Relaxed structures from a DFT study of gaseous FeF2(CO)4; name: tetracarbonyldifluoroiron

They can include metastable forms and fragments. An ion may have rearranged or come apart. Learned potentials proposed many of the starting structures.

The neutral form of FeF2(CO)4 (4 C, 2 F, 1 Fe and 4 O atoms, singlet), relaxed in ωB97X-D3(BJ):
11
pbc="F F F"
Fe -0.038 0.138 -0.055
F -0.434 0.817 -1.762
F -0.296 1.825 0.732
C -1.925 0.014 0.102
O -3.044 0.08 0.14
C 1.699 0.808 -0.422
O 2.657 1.329 -0.685
C 0.187 -1.475 -0.932
O 0.307 -2.424 -1.528
C 0.335 -0.421 1.668
O 0.551 -0.692 2.74

The cation of FeF2(CO)4 (4 C, 2 F, 1 Fe and 4 O atoms, charge +1, sextet), relaxed in ωB97X-D3(BJ):
11
pbc="F F F"
Fe -0.166 0.592 -0.234
F -0.483 0.914 -1.93
F -0.331 2.014 0.783
C -2.384 -0.009 0.143
O -3.479 -0.166 0.275
C 2.117 0.97 -0.526
O 3.171 1.274 -0.717
C 0.207 -1.676 -1.051
O 0.342 -2.652 -1.574
C 0.388 -0.469 1.895
O 0.619 -0.794 2.937

The anion of FeF2(CO)4 (4 C, 2 F, 1 Fe and 4 O atoms, charge -1, doublet), relaxed in ωB97X-D3(BJ):
11
pbc="F F F"
Fe -0.36 0.154 0.035
F 1.119 1.715 -1.768
F -0.957 1.889 0.558
C -2.061 -0.425 0.353
O -3.132 -0.766 0.554
C 1.315 1.029 -0.533
O 2.41 1.136 -0.079
C -0.004 -1.118 -1.152
O 0.253 -1.942 -1.911
C 0.438 -0.608 1.523
O 0.978 -1.062 2.419
